Relaxed structures from a DFT study of the Σ5 (001) twist grain boundary in bcc W

They can include metastable forms and reference structures, such as a clean host or a free molecule. Learned potentials proposed many of the starting structures, and made any amorphous part.

One form of the boundary (W82), relaxed in r2SCAN:
82
Lattice="5.0106 -5.0106 -0.0009 5.0106 5.0106 -0.0017 -1.0092 -0.9958 26.5274" pbc="T T T"
W 4.513 -4.01 0.788
W 5.513 -1.003 0.761
W 2.501 0.007 0.804
W 6.512 2.005 0.792
W 3.509 3 0.791
W 6.516 -3.004 2.403
W 3.489 -1.998 2.352
W 7.535 -0.002 2.351
W 4.504 1.001 2.413
W 5.509 4.007 2.363
W 4.535 -3.999 3.932
W 5.512 -1.001 3.861
W 6.486 1.996 3.933
W 2.515 0.053 4.013
W 3.495 2.956 4.011
W 3.425 -2.073 5.427
W 7.598 0.068 5.429
W 5.51 4.009 5.426
W 6.097 -2.61 5.904
W 4.909 0.62 5.889
W 2.431 0.279 6.921
W 3.569 2.728 6.918
W 4.71 -4.552 7.556
W 6.296 2.552 7.563
W 4.146 -1.542 7.854
W 6.863 -0.464 7.85
W 6.11 -2.612 9.227
W 4.903 0.61 9.226
W 2.999 -3.506 9.385
W 1.966 -0.549 9.373
W 4.033 3.559 9.374
W 5.006 -4.497 10.89
W 4.03 -1.497 10.896
W 6.976 -0.504 10.888
W 3.001 1.506 10.897
W 6.006 2.495 10.892
W 2.998 -3.505 12.486
W 6.009 -2.506 12.466
W 2.002 -0.503 12.486
W 4.997 0.504 12.465
W 4 3.512 12.484
W 5.005 -4.51 14.043
W 7.003 -0.495 14.041
W 6.007 2.507 14.042
W 4.008 -1.502 14.062
W 2.996 1.508 14.061
W 2.999 -3.493 15.635
W 6.004 -2.504 15.63
W 2.029 -0.494 15.639
W 4.975 0.499 15.631
W 4 3.499 15.637
W 6.006 2.508 17.142
W 4.972 -4.557 17.153
W 7.039 -0.448 17.154
W 4.103 -1.608 17.301
W 2.896 1.614 17.3
W 2.142 -0.534 18.677
W 4.859 0.544 18.673
W 2.71 -3.55 18.964
W 4.296 3.554 18.971
W 5.436 -3.726 19.609
W 6.575 -1.277 19.607
W 4.096 -1.618 20.638
W 2.909 1.612 20.623
W 3.495 -5.007 21.101
W 1.407 -1.066 21.098
W 5.581 1.075 21.1
W 5.51 -3.954 22.516
W 6.49 -1.051 22.514
W 2.519 -2.994 22.594
W 4.47 3.001 22.596
W 3.493 0.003 22.666
W 4.502 -1.999 24.114
W 2.489 2.006 24.124
W 3.496 -5.005 24.164
W 1.471 -0.996 24.176
W 5.517 1 24.175
W 5.496 -3.998 25.736
W 2.493 -3.003 25.735
W 6.504 -1.005 25.723
W 4.492 3.012 25.739
W 3.493 0.005 25.766

One form of the boundary (W184), relaxed in r2SCAN:
184
Lattice="5.0106 -5.0106 0.0004 10.0212 10.0212 -0.0016 4.993 0.9959 29.7094" pbc="T T T"
W 5.515 -3.511 0.003
W 2.505 -2.505 0
W 3.511 0.499 -0.003
W 10.52 1.502 0.005
W 7.516 2.505 0
W 11.52 4.508 0.003
W 8.514 5.515 0.015
W 9.515 8.518 -0.003
W 7.517 -2.511 1.58
W 4.515 -1.505 1.569
W 1.503 -0.501 1.565
W 8.526 0.5 1.579
W 5.517 1.499 1.56
W 12.516 2.509 1.585
W 9.512 3.511 1.606
W 6.519 4.507 1.599
W 13.529 5.518 1.591
W 10.513 6.517 1.573
W 5.513 -3.507 3.177
W 6.537 -0.527 3.15
W 3.514 0.512 3.154
W 10.521 1.504 3.15
W 7.516 2.507 3.203
W 4.51 3.509 3.15
W 11.523 4.509 3.159
W 8.516 5.511 3.21
W 12.522 7.505 3.158
W 9.496 8.545 3.16
W 4.471 -1.459 4.679
W 1.543 -0.544 4.682
W 8.552 0.513 4.714
W 5.504 1.495 4.661
W 12.49 2.494 4.721
W 10.529 6.52 4.67
W 7.468 -2.622 4.811
W 9.466 3.523 4.821
W 6.565 4.493 4.816
W 13.578 5.631 4.82
W 6.698 -0.549 6.22
W 10.52 1.501 6.228
W 4.463 3.513 6.218
W 14.345 3.559 6.229
W 11.581 4.508 6.225
W 3.842 0.474 6.499
W 12.194 7.545 6.501
W 7.12 2.084 6.703
W 8.899 5.926 6.703
W 4.932 -2.289 7.138
W 16.12 5.29 7.135
W 9.232 3.419 7.717
W 6.792 4.587 7.722
W 7.44 -2.602 8.135
W 13.629 5.657 8.184
W 9.035 0.652 8.344
W 11.985 2.32 8.362
W 3.003 -1.003 8.628
W 6 0.045 8.635
W 5.054 2.816 8.634
W 10.967 5.186 8.631
W 10.021 7.963 8.634
W 5.017 -2.062 10.038
W 7.125 2.046 10.042
W 16.01 5.058 10.039
W 8.894 5.959 10.038
W 3.988 0.963 10.14
W 12.028 7.048 10.136
W 8.014 -0.999 10.195
W 10.969 0.033 10.175
W 10.055 2.96 10.172
W 13.012 3.997 10.184
W 14.021 6.009 11.645
W 7.004 -3.013 11.653
W 6.001 -0.006 11.704
W 9 0.99 11.699
W 12.027 2.006 11.696
W 5.028 2.976 11.701
W 8.008 4.003 11.675
W 10.988 5.03 11.697
W 10.013 8.016 11.699
W 13.019 9.014 11.708
W 5.004 -2.014 13.258
W 8.01 -1.014 13.293
W 11.017 -0.009 13.29
W 4 0.988 13.276
W 7.012 1.995 13.267
W 10.01 3.001 13.284
W 13.013 4.011 13.288
W 16.023 5.011 13.256
W 9.004 6.011 13.264
W 12.016 7.022 13.266
W 7.006 -3.012 14.846
W 14.022 6.011 14.841
W 6.002 -0.008 14.869
W 9.013 0.991 14.855
W 12.016 2.002 14.858
W 5.003 2.995 14.858
W 15.02 3.008 14.852
W 8.007 4.001 14.852
W 11.011 5.012 14.854
W 13.017 9.016 14.864
W 8.008 -1.018 16.444
W 11.02 -0.007 16.445
W 7.011 1.992 16.422
W 10.014 3.002 16.426
W 13.012 4.008 16.443
W 16.023 5.015 16.434
W 9.007 6.013 16.42
W 12.014 7.017 16.417
W 4 0.993 16.454
W 15.02 8.017 16.452
W 7.004 -3.011 18.002
W 10.011 -2.013 18.011
W 9.036 0.973 18.012
W 12.016 2 18.035
W 14.996 3.027 18.008
W 7.996 3.998 18.013
W 11.023 5.013 18.01
W 14.023 6.009 18.005
W 6.002 -0.006 18.065
W 13.02 9.016 18.057
W 7.011 2.006 19.526
W 9.968 3.043 19.538
W 9.055 5.97 19.535
W 12.009 7.002 19.515
W 7.995 -1.045 19.573
W 16.036 5.04 19.57
W 11.129 0.044 19.672
W 4.013 0.945 19.671
W 12.899 3.957 19.668
W 15.006 8.065 19.672
W 10.002 -1.96 21.076
W 9.056 0.817 21.079
W 14.97 3.187 21.076
W 14.024 5.958 21.075
W 17.02 7.007 21.082
W 8.039 3.683 21.348
W 10.988 5.351 21.366
W 6.394 0.347 21.526
W 12.583 8.605 21.574
W 13.231 1.416 21.988
W 10.791 2.584 21.993
W 3.903 0.713 22.575
W 15.091 8.292 22.572
W 11.125 0.077 23.007
W 12.904 3.919 23.006
W 7.829 -1.542 23.209
W 16.181 5.529 23.211
W 8.443 1.495 23.485
W 5.678 2.444 23.48
W 15.561 2.49 23.492
W 9.504 4.502 23.482
W 13.326 6.552 23.49
W 6.446 0.372 24.89
W 13.459 1.51 24.893
W 10.558 2.48 24.889
W 12.556 8.626 24.899
W 9.495 -0.517 25.04
W 7.533 3.509 24.989
W 14.519 4.508 25.049
W 11.472 5.49 24.996
W 18.48 6.547 25.027
W 15.553 7.462 25.03
W 11.508 0.492 26.5
W 12.507 3.496 26.507
W 14.51 9.51 26.533
W 10.527 -2.542 26.55
W 7.502 -1.502 26.551
W 8.5 1.494 26.551
W 15.514 2.494 26.559
W 9.503 4.499 26.559
W 16.509 5.491 26.556
W 13.487 6.53 26.559
W 9.51 -0.514 28.137
W 6.494 0.485 28.119
W 13.505 1.496 28.111
W 10.511 2.492 28.103
W 7.508 3.495 28.125
W 11.497 5.503 28.131
W 18.52 6.504 28.145
W 15.508 7.508 28.14
W 12.506 8.514 28.129
W 14.506 4.504 28.15
W 11.51 0.488 29.694
W 9.504 4.501 29.705

One form of the boundary (W87), relaxed in r2SCAN:
87
Lattice="5.0106 -5.0106 -0.006 5.0106 5.0106 -0.0035 -1.9831 0.9952 28.1045" pbc="T T T"
W 5.988 -1.997 -0.002
W 3 -1.001 0
W 0 0 0
W 6.994 1.008 -0.002
W 4.007 2.004 0
W 4.013 -3.006 1.578
W 8.02 -1.01 1.592
W 5.011 0 1.57
W 2.001 1.01 1.592
W 6.009 3.006 1.578
W 2.988 -0.998 3.145
W 7.033 0.998 3.144
W 6.016 -2.001 3.197
W 0 0 3.155
W 4.005 2.001 3.197
W 4.033 -2.997 4.724
W 5.011 0 4.662
W 5.988 2.997 4.724
W 8.006 -1.055 4.805
W 2.016 1.055 4.804
W 2.921 -1.067 6.219
W 0.001 0.001 6.217
W 7.101 1.066 6.218
W 5.611 -1.637 6.673
W 4.399 1.645 6.663
W 1.938 1.278 7.716
W 3.069 3.731 7.712
W 4.212 -3.557 8.347
W 5.803 3.554 8.349
W 3.657 -0.545 8.64
W 6.361 0.54 8.636
W 5.616 -1.614 10.011
W 4.403 1.612 10.01
W 2.503 -2.506 10.173
W 1.47 0.448 10.164
W 3.536 4.561 10.164
W 4.509 -3.497 11.679
W 3.535 -0.498 11.682
W 6.478 0.497 11.675
W 2.505 2.506 11.685
W 5.509 3.495 11.681
W 2.502 -2.505 13.273
W 5.513 -1.506 13.253
W 1.506 0.496 13.274
W 4.5 1.504 13.252
W 3.503 4.512 13.272
W 4.509 -3.51 14.83
W 6.505 0.506 14.828
W 2.499 2.508 14.849
W 5.51 3.507 14.829
W 3.511 -0.502 14.851
W 2.502 -2.493 16.422
W 5.507 -1.503 16.417
W 1.533 0.506 16.427
W 4.477 1.5 16.42
W 3.503 4.499 16.423
W 4.475 -3.559 17.938
W 6.541 0.554 17.938
W 5.509 3.508 17.93
W 3.609 -0.61 18.093
W 2.396 2.616 18.092
W 1.651 0.462 19.466
W 4.355 1.547 19.462
W 2.209 -2.552 19.753
W 3.8 4.559 19.756
W 4.942 -2.729 20.39
W 6.074 -0.275 20.386
W 3.612 -0.642 21.44
W 2.4 2.64 21.43
W 0.911 -0.063 21.884
W 8.01 1.002 21.885
W 5.091 2.069 21.883
W 5.996 -0.053 23.298
W 0.005 2.058 23.298
W 2.024 -1.995 23.379
W 3 1.002 23.441
W 3.979 3.999 23.379
W 4.006 -0.999 24.906
W 8.011 1.002 24.948
W 1.995 3.003 24.906
W 0.978 0.004 24.958
W 5.023 2 24.958
W 2.003 -2.003 26.524
W 6.01 -0.008 26.51
W 3.001 1.002 26.532
W -0.009 2.013 26.51
W 3.999 4.008 26.524

One form of the boundary (W84), relaxed in r2SCAN:
84
Lattice="5.0106 -5.0106 -0.0003 5.0106 5.0106 -0.0001 0.9951 -2.5763 27.1744" pbc="T T T"
W 0 0 0
W 7.013 1.006 0.01
W 4 1.998 0.026
W 4.015 -3.01 1.555
W 8.048 -0.999 1.598
W 5.015 0.005 1.586
W 2.001 1.005 1.566
W 5.985 2.997 1.588
W 6.029 -1.977 3.098
W 3.011 -1.014 3.072
W 7.014 1.008 3.125
W 5.092 -4.959 3.246
W 3.922 1.925 3.282
W 3.99 -2.929 4.638
W 8.104 -0.906 4.728
W 5.913 2.98 4.68
W 5.176 -0.13 4.9
W 2.608 -0.262 5.572
W 6.418 -2.912 5.669
W 7.087 1.249 6.237
W 4.114 2.024 6.383
W 4.876 -4.903 6.791
W 4.114 -1.812 7.208
W 7.09 -1.035 7.352
W 6.416 3.124 7.924
W 2.607 0.472 8.02
W 5.176 0.338 8.687
W 5.915 -2.768 8.91
W 9 -1.874 8.949
W 8.103 1.119 8.865
W 5.09 -4.849 10.332
W 3.926 -1.718 10.311
W 7.013 -0.795 10.47
W 3.008 1.224 10.515
W 6.026 2.188 10.492
W 5.98 -2.781 12.012
W 9.022 -1.784 12.034
W 2.002 -0.793 12.011
W 5.015 0.205 11.996
W 8.04 1.212 11.993
W 5.006 -4.787 13.564
W 4.002 -1.79 13.568
W 7.014 -0.786 13.607
W 3.002 1.217 13.587
W 6.01 2.212 13.61
W 1.994 -0.792 15.141
W 2.975 -3.788 15.181
W 6 -2.78 15.179
W 9.013 -1.782 15.164
W 5.036 0.205 15.163
W 4.989 -4.763 16.683
W 8.008 -3.8 16.659
W 4.003 -1.781 16.705
W 5.925 2.274 16.842
W 7.089 -0.858 16.863
W 2.016 -0.702 18.225
W 2.912 -3.695 18.31
W 5.1 0.192 18.265
W 5.839 -2.914 18.488
W 8.408 -3.048 19.155
W 4.599 -5.7 19.251
W 3.925 -1.541 19.822
W 6.901 -0.764 19.966
W 6.139 2.328 20.383
W 6.901 -4.6 20.791
W 3.928 -3.825 20.937
W 4.597 0.336 21.506
W 8.408 -2.313 21.603
W 5.839 -2.445 22.275
W 2.911 -1.669 22.446
W 5.102 -5.556 22.495
W 7.025 0.353 22.536
W 7.093 -4.501 23.892
W 5.923 2.383 23.928
W 4.001 -3.584 24.049
W 8.004 -1.561 24.102
W 4.986 -0.599 24.077
W 5.03 -5.573 25.587
W 9.014 -3.581 25.608
W 6 -2.581 25.589
W 2.967 -1.576 25.576
W 7 0.434 25.62
W 7.015 -4.574 27.148
W 4.002 -3.582 27.164

One form of the boundary (W166), relaxed in r2SCAN:
166
Lattice="10.0212 0 -0.0009 0 10.0212 0.0002 -4.4626 2.5099 26.8898" pbc="T T T"
W 0 0 0
W 4.003 2.003 0.015
W 5.011 5.011 0
W 1.994 6.013 0.028
W 9.01 7.012 0.005
W 3 9.013 0.023
W 9.033 2.004 1.547
W 2 0.993 1.59
W 6.008 3.007 1.557
W 3.023 4.009 1.6
W 0.007 5.019 1.586
W 7.017 6.018 1.567
W 3.996 7.011 1.581
W 0.977 8.016 1.623
W 8.033 9.024 1.573
W 5.004 10.019 1.575
W 7.012 1.008 3.106
W 8.039 3.988 3.072
W 6 8.043 3.091
W 4.002 1.968 3.151
W 1.043 2.997 3.163
W 5.069 5.047 3.234
W 1.964 6.01 3.171
W 8.953 6.987 3.248
W 2.987 9.027 3.181
W 0.017 10.033 3.206
W 5.925 2.998 4.639
W 9.066 2.064 4.68
W 3.899 6.999 4.658
W 8.046 9.098 4.696
W 2.024 0.969 4.793
W 3.074 4.026 4.758
W 0.032 4.983 4.78
W 5.062 9.866 4.831
W 1.018 8.095 4.856
W 7.501 4.852 5.539
W 6.299 7.147 5.639
W 6.983 1.229 6.151
W 4.089 1.921 6.25
W 1.198 3.03 6.303
W 1.996 5.947 6.327
W -0.963 7.108 6.308
W 4.776 5.2 6.746
W -0.266 10.178 6.728
W 3.831 8.436 6.931
W 8.759 3.173 7.171
W 6.934 9.033 7.285
W 2.276 10.551 7.662
W 1.233 8.134 7.848
W 6.164 3.149 7.875
W 7.453 5.529 7.993
W 0.137 5.324 8.33
W 3.461 3.288 8.468
W 4.889 10.447 8.573
W 5.668 7.323 8.737
W 7.861 1.113 8.803
W 0.686 2.276 8.827
W 2.915 6.253 8.78
W -1.206 8.129 8.856
W 4.886 5.178 10.125
W -1.326 3.336 10.199
W 3.707 8.372 10.179
W -0.137 10.198 10.233
W 2.791 1.293 10.291
W 5.754 2.217 10.341
W 1.767 4.28 10.341
W 6.777 9.25 10.345
W 7.803 6.267 10.414
W 0.798 7.223 10.375
W 3.768 3.267 11.839
W 4.771 10.273 11.847
W 7.808 1.248 11.867
W 0.753 2.254 11.868
W 6.774 4.246 11.852
W -0.217 5.246 11.876
W 2.809 6.268 11.855
W 5.747 7.274 11.865
W -1.213 8.279 11.918
W 1.791 9.276 11.884
W 2.778 1.255 13.445
W -1.234 3.255 13.425
W 4.774 5.267 13.402
W 7.789 6.266 13.444
W 3.777 8.278 13.424
W -0.219 10.283 13.436
W 5.775 2.249 13.453
W 1.78 4.254 13.466
W 0.782 7.265 13.487
W 6.79 9.276 13.464
W 0.785 2.258 15.043
W 3.765 3.256 15.005
W 6.769 4.252 14.972
W -0.19 5.258 15.024
W 2.748 6.264 15.034
W 5.773 7.286 15.013
W -1.218 8.286 15.037
W 4.803 10.277 15.022
W -2.251 11.283 15.022
W 1.789 9.265 15.05
W -1.221 3.281 16.545
W 4.759 5.309 16.515
W -2.247 6.265 16.476
W 3.789 8.252 16.548
W -0.197 10.314 16.548
W 2.765 11.238 16.598
W 5.694 2.334 16.656
W 1.849 4.16 16.711
W 6.882 9.196 16.69
W 0.67 7.353 16.765
W 6.763 4.402 18.033
W 2.641 6.279 18.109
W 4.87 10.255 18.063
W -2.305 11.419 18.087
W -0.112 5.208 18.152
W 0.668 2.085 18.316
W 2.095 9.244 18.421
W 5.42 7.207 18.559
W -1.897 7.002 18.897
W 4.324 4.398 19.041
W -0.608 9.383 19.014
W 3.28 1.98 19.227
W -1.377 3.498 19.604
W -3.203 9.359 19.719
W 1.726 4.096 19.959
W 0.781 7.331 20.143
W 5.822 2.353 20.162
W 6.519 5.424 20.582
W 3.56 6.585 20.563
W 4.358 9.502 20.586
W 1.468 10.611 20.64
W -1.427 11.302 20.739
W -0.743 5.385 21.25
W -1.945 7.679 21.35
W 4.539 4.437 22.034
W 0.494 2.665 22.059
W 5.524 7.549 22.11
W 2.483 8.506 22.131
W 3.533 11.562 22.096
W -2.49 3.434 22.193
W 1.657 5.533 22.231
W -3.51 10.468 22.21
W -0.369 9.534 22.251
W -3.396 5.545 23.641
W 5.539 2.498 23.684
W 2.569 3.505 23.708
W 3.592 6.522 23.718
W 0.488 7.485 23.656
W 4.513 9.534 23.727
W 1.554 10.564 23.738
W -0.443 4.489 23.798
W -2.483 8.544 23.817
W -1.456 11.524 23.783
W 0.552 2.513 25.314
W -2.477 3.508 25.316
W 4.579 4.515 25.266
W 1.561 5.52 25.309
W -1.46 6.514 25.322
W 5.549 7.513 25.303
W 2.533 8.523 25.289
W -0.451 9.524 25.332
W -3.477 10.527 25.342
W 3.556 11.539 25.299
W 2.556 3.519 26.866
W -3.453 5.52 26.884
W 3.562 6.518 26.862
W 1.553 10.529 26.874

The boundary's supercell (W164), relaxed in r2SCAN:
164
Lattice="10.0212 0 0 0 10.0212 0 -1.0159 -0.998 26.5271" pbc="T T T"
W 2.5 0.008 0.805
W 9.523 1.001 0.788
W 6.512 2.004 0.792
W 3.509 2.999 0.792
W 0.501 4.008 0.763
W 7.511 5.019 0.805
W 4.512 6.012 0.788
W 1.502 7.014 0.792
W 8.519 8.01 0.792
W 5.512 9.019 0.763
W 7.532 -0.003 2.352
W 4.503 0.999 2.414
W 1.504 2.008 2.405
W 8.499 3.013 2.353
W 5.508 4.007 2.362
W 2.521 5.008 2.352
W 9.513 6.01 2.414
W 6.514 7.018 2.405
W 3.489 8.024 2.353
W 0.498 9.018 2.363
W 9.542 1.012 3.931
W 6.487 1.997 3.932
W 0.498 4.01 3.867
W 4.531 6.022 3.931
W 1.476 7.007 3.932
W 5.508 9.021 3.867
W 2.51 0.055 4.013
W 3.493 2.955 4.01
W 7.52 5.066 4.013
W 8.504 7.966 4.011
W 7.597 0.069 5.431
W 8.427 2.936 5.434
W 5.507 4.009 5.426
W 2.586 5.08 5.432
W 3.416 7.947 5.434
W 0.497 9.02 5.427
W 4.89 0.644 5.864
W 1.107 2.368 5.871
W -0.119 5.653 5.866
W 6.119 7.378 5.87
W 2.431 0.278 6.924
W 3.569 2.73 6.923
W 7.442 5.29 6.924
W 8.579 7.741 6.923
W 9.717 0.457 7.555
W 6.302 2.553 7.562
W 4.707 5.467 7.555
W 1.292 7.563 7.562
W 9.168 3.466 7.849
W 1.847 4.552 7.847
W 4.158 8.476 7.848
W 6.857 9.563 7.846
W 4.898 0.614 9.221
W 1.105 2.396 9.223
W -0.112 5.625 9.222
W 6.115 7.407 9.223
W 8.011 1.506 9.385
W 4.035 3.562 9.376
W 6.978 4.459 9.375
W 3.001 6.516 9.385
W 9.046 8.573 9.375
W 1.968 9.469 9.375
W -0.004 0.515 10.892
W 3.003 1.505 10.896
W 6.006 2.494 10.893
W 9.042 3.514 10.893
W 1.966 4.507 10.886
W 5.007 5.525 10.892
W 8.013 6.516 10.896
W 0.996 7.505 10.893
W 4.031 8.525 10.893
W 6.977 9.518 10.886
W 4.997 0.504 12.464
W 8.01 1.506 12.484
W 0.999 2.505 12.465
W 4.001 3.513 12.484
W 7.014 4.507 12.486
W -0.014 5.515 12.463
W 2.999 6.517 12.484
W 6.01 7.516 12.465
W 9.011 8.523 12.484
W 2.003 9.518 12.486
W 7.002 -0.494 14.041
W -0.006 0.5 14.043
W 6.006 2.507 14.043
W 1.991 4.516 14.041
W 5.004 5.511 14.043
W 0.996 7.517 14.043
W 2.995 1.507 14.062
W 9.019 3.509 14.064
W 8.006 6.518 14.062
W 4.008 8.519 14.064
W 2.029 -0.494 15.641
W 4.974 0.498 15.634
W 8.009 1.518 15.634
W 0.992 2.507 15.631
W 3.999 3.498 15.635
W 7.039 4.516 15.641
W -0.037 5.509 15.634
W 2.999 6.529 15.634
W 6.003 7.518 15.631
W 9.009 8.509 15.635
W 6.005 2.507 17.142
W 0.994 7.518 17.142
W 7.038 -0.446 17.152
W -0.041 0.45 17.152
W 2.027 4.564 17.152
W 4.97 5.461 17.151
W 2.89 1.616 17.304
W 9.118 3.399 17.306
W 7.901 6.627 17.304
W 4.108 8.409 17.306
W 2.148 -0.54 18.681
W 4.847 0.547 18.679
W 7.158 4.472 18.68
W -0.162 5.557 18.678
W 7.713 1.46 18.965
W 4.298 3.556 18.972
W 2.703 6.47 18.965
W -0.712 8.566 18.972
W 0.426 1.282 19.604
W 1.563 3.734 19.603
W 5.437 6.293 19.604
W 6.574 8.745 19.603
W 2.886 1.645 20.657
W 9.124 3.37 20.661
W 7.898 6.655 20.656
W 4.115 8.379 20.663
W 8.508 0.004 21.1
W 5.59 1.077 21.093
W 6.419 3.944 21.095
W 3.498 5.014 21.101
W 0.579 6.087 21.093
W 1.409 8.955 21.096
W 0.501 1.058 22.516
W 1.485 3.958 22.514
W 5.512 6.068 22.517
W 6.496 8.968 22.514
W 7.529 2.016 22.595
W 4.474 3.001 22.596
W 2.519 7.026 22.595
W -0.537 8.012 22.596
W 3.497 0.002 22.66
W 8.508 5.013 22.66
W 2.491 2.005 24.122
W -0.508 3.013 24.113
W 7.502 7.016 24.122
W 4.503 8.024 24.113
W 8.508 0.006 24.165
W 5.517 1 24.174
W 6.484 4.015 24.175
W 3.497 5.016 24.165
W 0.506 6.01 24.174
W 1.473 9.026 24.175
W 0.486 1.013 25.735
W 7.504 2.009 25.735
W 4.493 3.011 25.739
W 1.494 4.004 25.722
W 5.497 6.024 25.735
W 2.493 7.02 25.735
W -0.517 8.022 25.739
W 6.505 9.015 25.722
W 3.493 0.005 25.764
W 8.504 5.015 25.764
